Relaxed point defects in AlP (F-43m)

Each is one defect in a periodic cell, named by the atoms that it adds and removes. Nearby atoms may have rearranged, and its site needn't be the most stable one. Unless it was free, the lattice is the bulk crystal's, which may come from another functional.

One interstitial Si atom (Al27P27Si, charge +2), loosely relaxed in r2SCAN:
55
Lattice="-8.2192 0 8.2192 0 8.2192 8.2192 -8.2192 8.2192 0" pbc="T T T"
Al -0.01 0.01 0.015
Al -2.73 2.726 0.028
Al -5.517 5.511 0.031
Al -2.728 0.019 2.733
Al -0.022 2.725 2.734
Al -8.216 5.512 2.732
Al -5.518 8.216 2.732
Al -5.484 2.759 2.762
Al -2.755 5.49 2.758
P -4.121 4.131 4.123
P -6.862 6.863 4.133
P -9.608 9.607 4.129
Al -5.513 0.021 5.516
Al -8.218 2.729 5.515
Al -2.76 2.76 5.487
Al -5.488 5.488 5.49
Al -0.023 5.51 5.521
Al -8.239 8.231 5.465
Al -2.727 8.217 5.522
Al -10.863 5.589 5.595
Al -5.606 10.844 5.613
P -6.864 4.135 6.866
P -9.558 6.915 6.912
P -4.13 6.863 6.864
P -6.926 9.543 6.927
P -12.335 9.606 6.858
P -9.608 12.339 6.858
Al -5.511 2.73 8.219
Al -8.232 5.467 8.234
Al -2.728 5.512 8.22
Al -11.001 8.235 8.233
Al -5.463 8.229 8.24
Al -8.237 11.002 8.238
P -9.599 4.133 9.604
P -12.336 6.864 9.605
P -6.91 6.913 9.561
P -15.083 9.6 9.598
P -9.553 9.555 9.555
P -4.128 9.604 9.609
P -12.331 12.335 9.613
P -6.857 12.337 9.611
P -9.596 15.086 9.598
Al -5.588 5.59 10.865
Al -10.869 10.869 10.873
Al -8.231 8.234 11.004
P -9.601 6.862 12.34
P -12.344 9.617 12.346
P -6.857 9.605 12.337
P -9.612 12.337 12.335
P -12.339 15.069 12.347
P -15.06 12.331 12.358
Si -12.36 12.318 12.366
P -9.596 9.601 15.088
P -12.354 12.335 15.067
P -15.084 15.085 15.088

One interstitial Si atom (Al27P27Si, charge +4), loosely relaxed in r2SCAN:
55
Lattice="-8.2192 0 8.2192 0 8.2192 8.2192 -8.2192 8.2192 0" pbc="T T T"
Al -5.448 8.184 2.755
P -3.996 4.061 4.044
P -6.796 6.774 4.046
P -9.477 9.596 4.001
Al -1.373 4.185 4.118
Al -5.43 5.447 5.459
Al -8.108 8.128 5.462
Al -2.726 8.17 5.465
Al -11.012 10.793 5.535
Al -5.408 10.842 5.471
P -9.519 12.277 6.739
P -6.806 4.049 6.782
P -9.548 6.791 6.791
P -4.059 6.791 6.802
P -12.326 9.495 6.848
P -6.785 9.514 6.809
Al -8.12 5.454 8.146
Al -2.73 10.846 8.146
Al -5.434 2.752 8.171
Al -5.422 8.145 8.167
Al -10.853 8.183 8.156
Al -0.019 8.184 8.185
Al -8.12 10.857 8.183
Al -5.432 13.587 8.17
Al -10.936 13.664 8.173
P -12.373 6.898 9.442
P -6.794 6.797 9.53
P -9.54 9.544 9.543
P -4.064 9.517 9.526
P -12.268 12.27 9.545
P -6.798 12.278 9.542
P -9.528 14.995 9.537
P -9.497 4.009 9.619
P -15.037 9.562 9.554
Al -11.076 5.59 10.776
Si -16.327 10.832 10.842
Al -5.414 5.453 10.86
Al -2.72 8.131 10.851
Al -8.125 8.179 10.868
Al -10.894 10.916 10.914
Al -5.436 10.859 10.865
Al -8.176 13.625 10.914
P -15.106 12.222 12.236
P -9.537 6.751 12.276
P -12.265 9.543 12.269
P -6.801 9.546 12.278
P -9.541 12.279 12.276
P -12.276 15.011 12.283
Al -5.417 8.183 13.594
Al -8.178 10.916 13.628
Al -10.901 13.636 13.633
Al -16.259 13.807 13.819
P -9.533 9.545 15.001
P -12.276 12.286 15.012
P -14.926 15.114 15.11

One interstitial Si atom (Al27P27Si), loosely relaxed in r2SCAN:
55
Lattice="-8.2192 0 8.2192 0 8.2192 8.2192 -8.2192 8.2192 0" pbc="T T T"
Al -2.568 2.557 0.036
Si -0.575 1.765 1.629
Al -2.616 0.062 2.678
Al -5.448 2.723 2.733
Al -2.722 5.436 2.789
Al -0.306 3.172 3.442
P -4.121 4.104 4.139
P -6.881 6.9 4.064
P -9.729 9.603 4.349
Al -5.5 5.522 5.435
Al -13.626 8.185 5.444
Al -10.909 5.453 5.475
Al -8.205 8.222 5.524
Al -11.044 10.981 5.618
P -6.86 4.134 6.787
P -4.095 6.854 6.808
P -9.554 12.341 6.849
P -9.561 6.825 6.874
P -12.35 9.553 6.904
P -6.81 9.597 6.851
Al -5.455 2.8 8.124
Al -13.595 5.404 8.207
Al -8.153 5.483 8.227
Al -2.717 5.488 8.191
Al -10.935 8.198 8.236
Al -5.444 8.214 8.207
Al -8.188 10.961 8.219
P -14.922 9.446 9.259
P -12.314 12.34 9.546
P -9.524 15.065 9.519
P -9.519 4.124 9.632
P -12.286 6.807 9.603
P -6.798 6.85 9.584
P -9.554 9.582 9.578
P -4.096 9.571 9.589
P -6.8 12.319 9.58
Al -13.703 8.212 10.899
Al -8.184 8.209 10.947
Al -10.944 10.958 10.915
Al -13.608 13.739 10.94
Al -8.197 13.691 10.911
P -9.541 6.819 12.303
P -12.332 9.583 12.264
P -6.797 9.561 12.309
P -9.566 12.327 12.278
P -12.209 15.088 12.292
P -14.871 12.402 12.427
Al -10.958 8.185 13.599
Al -8.189 10.94 13.62
Al -16.384 13.68 13.687
Al -13.585 10.927 13.752
P -9.531 9.506 14.908
P -14.941 14.952 14.99
P -12.163 12.246 15.123
Al -8.144 8.083 16.214

One interstitial Si atom (Al27P27Si, charge -2), loosely relaxed in r2SCAN:
55
Lattice="-8.2192 0 8.2192 0 8.2192 8.2192 -8.2192 8.2192 0" pbc="T T T"
Al -2.731 2.732 0.012
Al -5.489 2.718 2.79
Al -2.765 5.466 2.755
Al -5.52 8.096 2.811
Al -10.947 8.208 2.758
P -9.446 9.593 3.969
P -4.104 4.116 4.115
P -6.874 6.731 4.204
Al -2.513 2.799 5.258
Al -8.251 2.736 5.533
Al -5.498 5.43 5.522
Al -10.993 5.526 5.516
Al -8.247 8.198 5.475
Al -2.759 8.218 5.497
Al -5.496 10.948 5.467
Al -8.217 13.703 5.51
Al -13.727 8.337 5.723
P -12.052 9.751 6.552
P -6.874 9.593 6.848
P -9.584 12.342 6.837
P -6.914 4.164 6.883
P -4.131 6.835 6.868
P -9.693 6.954 6.897
Al -5.183 2.992 7.911
Al -8.278 5.581 8.209
Al -5.49 8.236 8.227
Al -8.277 10.932 8.227
Al -10.993 13.656 8.232
Al -11.271 8.355 8.275
Al -5.52 13.641 8.259
Al -8.278 16.335 8.27
P -13.876 9.162 8.469
P -9.627 4.188 9.566
P -12.355 6.743 9.648
P -6.882 6.907 9.611
P -9.677 9.59 9.602
P -4.11 9.596 9.61
P -6.891 12.267 9.623
P -12.357 12.387 9.635
P -9.675 14.962 9.606
Si -15.476 9.301 10.019
Al -8.182 2.967 10.929
Al -5.471 5.578 10.997
Al -8.269 8.257 10.998
Al -11.02 10.954 10.982
Al -8.259 13.657 10.996
P -12.365 9.549 12.336
P -9.61 6.841 12.351
P -6.871 9.594 12.401
P -9.648 12.321 12.382
P -15.036 12.419 12.366
P -12.368 15.162 12.408
P -9.597 9.549 15.103
P -12.349 12.309 15.083
P -15.107 15 15.098

One interstitial Si atom (Al27P27Si, charge -1, atomic moments summing to 0.4 μB), loosely relaxed in r2SCAN:
55
Lattice="-8.2192 0 8.2192 0 8.2192 8.2192 -8.2192 8.2192 0" pbc="T T T"
Si -0.626 1.898 1.709
Al -2.619 0.06 2.654
Al -5.441 2.724 2.726
Al -2.561 5.314 2.884
Al -0.646 3.405 3.6
P -4.119 4.073 4.145
P -6.847 6.873 4.078
P -9.716 9.502 4.345
Al -5.468 5.492 5.437
Al -13.619 8.18 5.454
Al -8.189 8.192 5.523
Al -11 10.964 5.584
P -6.818 4.102 6.777
P -4.076 6.854 6.807
P -6.808 9.59 6.834
P -9.565 6.817 6.851
P -12.319 9.541 6.908
P -9.549 12.333 6.855
Al -8.134 5.476 8.147
Al -5.446 2.758 8.158
Al -13.592 5.436 8.223
Al -5.439 8.211 8.196
Al -8.185 10.957 8.208
Al -10.921 13.694 8.196
Al -10.927 8.165 8.252
P -9.507 4.112 9.442
P -14.961 9.504 9.401
P -9.523 15.052 9.529
P -6.806 6.842 9.554
P -9.549 9.581 9.569
P -4.088 9.586 9.561
P -12.298 12.331 9.55
P -6.798 12.318 9.574
P -12.21 6.743 9.662
Al -13.658 8.175 10.913
Al -8.17 8.22 10.932
Al -10.938 10.946 10.922
Al -13.638 13.712 10.931
Al -8.185 13.688 10.918
P -9.504 6.875 12.315
P -12.323 9.579 12.282
P -6.78 9.557 12.301
P -9.556 12.319 12.282
P -14.94 12.367 12.34
P -12.238 15.08 12.264
Al -10.928 8.202 13.611
Al -8.175 10.932 13.622
Al -13.647 10.952 13.69
Al -16.383 13.679 13.67
Al -10.928 13.677 13.668
P -9.521 9.527 14.938
P -14.959 14.99 15.019
P -12.239 12.273 15.066
Al -16.363 16.357 16.296
Al -10.843 10.837 16.394

One interstitial Si atom (Al27P27Si, charge +1, atomic moments summing to 0.3 μB), relaxed in r2SCAN:
55
Lattice="-8.2192 0 8.2192 0 8.2192 8.2192 -8.2192 8.2192 0" pbc="T T T"
Si -0.746 1.741 1.723
Al -5.45 8.184 2.738
Al -2.726 5.468 2.792
Al -0.534 3.553 3.569
P -4.115 4.086 4.094
P -6.834 6.827 4.073
P -9.597 9.569 4.095
Al -13.608 8.217 5.442
Al -2.738 2.774 5.491
Al -5.463 5.47 5.457
Al -8.15 8.189 5.47
P -6.825 4.089 6.807
P -9.554 6.833 6.832
P -4.074 6.824 6.816
P -6.811 9.578 6.823
P -9.514 12.322 6.819
P -12.277 9.587 6.851
Al -5.442 2.754 8.174
Al -13.603 5.431 8.221
Al -8.131 5.475 8.181
Al -10.91 8.207 8.214
Al -5.458 8.178 8.177
Al -2.7 10.822 8.188
Al -8.176 10.938 8.207
Al -10.926 13.657 8.179
P -15.008 9.523 9.489
P -9.528 15.013 9.529
P -9.549 4.089 9.568
P -12.267 6.832 9.591
P -6.809 6.832 9.572
P -9.546 9.577 9.573
P -4.128 9.555 9.564
P -12.293 12.312 9.562
P -6.799 12.313 9.556
Al -2.711 8.177 10.845
Al -8.174 8.208 10.936
Al -10.924 10.94 10.932
Al -5.47 10.93 10.934
Al -13.616 13.722 10.919
Al -8.184 13.655 10.922
P -9.509 6.824 12.32
P -12.295 9.569 12.299
P -6.799 9.559 12.309
P -9.552 12.307 12.298
P -12.243 15.067 12.298
P -14.887 12.416 12.413
Al -8.178 10.93 13.645
Al -10.926 8.178 13.652
Al -13.613 10.915 13.721
Al -10.907 13.667 13.674
Al -16.323 13.751 13.754
P -9.519 9.533 14.994
P -12.229 12.286 15.08
P -14.916 15.053 15.056
Al -16.364 16.336 16.33

One interstitial Si atom (Al27P27Si, charge +3, atomic moments summing to 0.4 μB), loosely relaxed in r2SCAN:
55
Lattice="-8.2192 0 8.2192 0 8.2192 8.2192 -8.2192 8.2192 0" pbc="T T T"
P -6.79 6.784 4.044
P -9.497 9.583 4.018
P -4.011 4.052 4.054
Al -1.406 4.181 4.152
Al -5.427 5.441 5.444
Al -8.124 8.135 5.443
Al -2.715 8.161 5.454
Al -11.018 10.764 5.542
P -6.802 4.056 6.776
P -9.547 6.797 6.794
P -4.059 6.789 6.8
P -6.786 9.519 6.796
P -9.531 12.27 6.753
P -12.353 9.494 6.872
Al -8.129 5.44 8.146
Al -5.447 2.748 8.182
Al -10.869 8.181 8.162
Al -5.421 8.152 8.164
Al -8.131 10.866 8.173
Al -10.923 13.659 8.17
P -6.787 6.79 9.527
P -12.365 6.891 9.461
P -9.536 9.538 9.541
P -4.054 9.521 9.528
P -12.26 12.273 9.539
P -6.795 12.277 9.535
P -9.523 15.003 9.529
P -9.508 4.017 9.587
P -15.043 9.583 9.56
Al -11.057 5.56 10.76
Al -8.135 8.162 10.874
Si -16.354 10.863 10.871
Al -10.892 10.913 10.911
Al -5.43 10.868 10.873
Al -8.169 13.633 10.909
Al -13.627 13.657 10.869
Al -10.921 16.354 10.864
Al -13.669 8.195 10.956
P -15.071 12.234 12.246
P -9.537 6.754 12.28
P -12.26 9.537 12.268
P -6.803 9.54 12.271
P -9.536 12.283 12.274
P -12.278 15.018 12.283
Al -5.425 8.182 13.607
Al -8.173 10.912 13.629
Al -10.9 13.643 13.634
Al -13.622 10.856 13.67
Al -16.238 13.777 13.799
P -9.532 9.538 14.996
P -12.276 12.291 15.013
P -14.942 15.112 15.103
Al -8.218 8.196 16.406
Al -10.932 10.856 16.36
Al -13.65 13.604 16.388
